Relaxed structures: Cmc21 Sr2Nb2O7(010) on Pm-3m SrTiO3(110)

1 cell of Sr2Nb2O7(010) on 1 of SrTiO3(110), with [100] along [001]; the film is strained by −1.5% and −3.4% in the plane and +2.1% along its normal. The learned potential PET-MAD placed the film on the substrate, for up to three pairs of terminations. DFT then relaxed up to 6 Å on each side of the interface, with the rest of the substrate held and the rest of the film rigid, and the same atoms of each slab alone.

The interface (8 Nb, 49 O, 15 Sr and 7 Ti atoms), relaxed in r2SCAN+rVV10:
79
Lattice="3.902 0 0 0 5.5182 0 0 0 60.48" pbc="T T F"
O 1.954 4.438 7.479
O 0.002 2.602 8.385
Ti 1.952 3.034 8.508
Sr 0.001 0.075 8.561
O 1.952 1.203 9.798
O 1.95 3.964 10.058
Ti 1.953 0.065 11.285
Sr 0.001 2.793 11.331
O 0 5.502 11.293
O 1.951 1.38 12.678
O 1.951 4.139 12.678
Sr 0 0 14.058
O 0 2.759 14.058
Ti 1.951 2.759 14.058
O 1.951 1.38 15.437
O 1.951 4.139 15.437
O 0 0 16.817
Ti 1.951 0 16.817
Sr 0 2.759 16.817
O 1.951 1.38 18.196
O 1.951 4.139 18.196
Sr 0 0 19.576
O 0 2.759 19.576
Ti 1.951 2.759 19.576
O 1.952 4.169 20.88
O 1.952 1.415 21.038
Sr 3.901 2.754 22.261
O 0.002 5.476 22.318
Ti 1.944 0.022 22.356
O 1.952 3.866 23.482
O 1.952 1.061 23.925
O 0.001 2.558 25.045
Ti 1.952 2.874 24.972
Sr 0.001 5.497 25.232
O 1.952 4.218 26.14
O 0.002 0.446 27.76
O 0.002 3.169 28.36
Sr 1.953 4.525 28.527
Nb 0.002 1.599 29.197
O 1.954 1.421 29.57
O 0.002 5.27 30.591
O 0.003 2.466 31.156
Nb 0.002 4.158 32.067
Sr 1.954 1.375 32.238
O 1.954 4.056 32.323
O 0.004 0.07 33.426
O 0.001 2.835 33.84
O 1.953 1.292 34.94
Sr 1.952 4.163 35.021
Nb 0.001 1.439 35.21
O 0.001 5.238 36.139
O 0.002 2.544 36.661
O 1.953 4.142 37.728
Nb 0.001 4.364 38.021
O 0.002 0.346 39.041
Sr 1.953 1.812 39.312
O 0.003 3.213 39.489
O 1.954 0.448 41.386
Sr 0.002 4.564 41.566
O 1.953 3.098 41.828
Nb 1.952 1.6 42.853
O 0.002 1.385 43.145
O 1.951 5.309 44.218
O 1.954 2.481 44.735
Nb 1.952 4.199 45.666
Sr 0.002 1.402 45.849
O 0.002 4.054 45.931
O 1.956 0.07 47.037
O 1.952 2.835 47.451
O 0.003 1.297 48.555
Sr 0.002 4.143 48.644
Nb 1.955 1.407 48.812
O 1.952 5.232 49.738
O 1.953 2.51 50.289
O 0.003 4.227 51.319
Nb 1.956 4.394 51.706
Sr 0.003 1.806 52.32
O 1.955 0.413 52.641
O 1.954 3.138 53.014

The strained slab of Cmc21 Sr2Nb2O7(010) alone (8 Nb, 28 O and 8 Sr atoms), relaxed in r2SCAN+rVV10:
44
Lattice="3.902 0 0 0 5.5182 0 0 0 38.4" pbc="T T F"
O 0.005 0.354 6.617
O 0.005 3.137 7.005
Sr 1.956 4.527 7.292
Nb 0.005 1.596 7.936
O 1.956 1.434 8.328
O 0.004 5.26 9.361
O 0.005 2.46 9.905
Nb 0.004 4.143 10.832
Sr 1.956 1.362 10.992
O 1.956 4.039 11.086
O 0.006 0.054 12.189
O 0.003 2.819 12.603
O 1.955 1.276 13.703
Sr 1.954 4.147 13.784
Nb 0.002 1.423 13.973
O 0.003 5.221 14.901
O 0.004 2.527 15.423
O 1.955 4.126 16.491
Nb 0.003 4.348 16.783
O 0.003 0.329 17.803
Sr 1.955 1.796 18.075
O 0.004 3.196 18.252
O 1.955 0.432 20.149
Sr 0.003 4.548 20.329
O 1.954 3.081 20.591
Nb 1.954 1.584 21.616
O 0.003 1.369 21.908
O 1.953 5.292 22.98
O 1.956 2.464 23.497
Nb 1.954 4.182 24.429
Sr 0.004 1.385 24.612
O 0.004 4.037 24.694
O 1.957 0.054 25.8
O 1.954 2.819 26.214
O 0.005 1.281 27.318
Sr 0.003 4.127 27.407
Nb 1.956 1.39 27.575
O 1.954 5.216 28.5
O 1.955 2.493 29.052
O 0.004 4.211 30.082
Nb 1.957 4.378 30.469
Sr 0.005 1.789 31.083
O 1.956 0.397 31.404
O 1.956 3.121 31.777
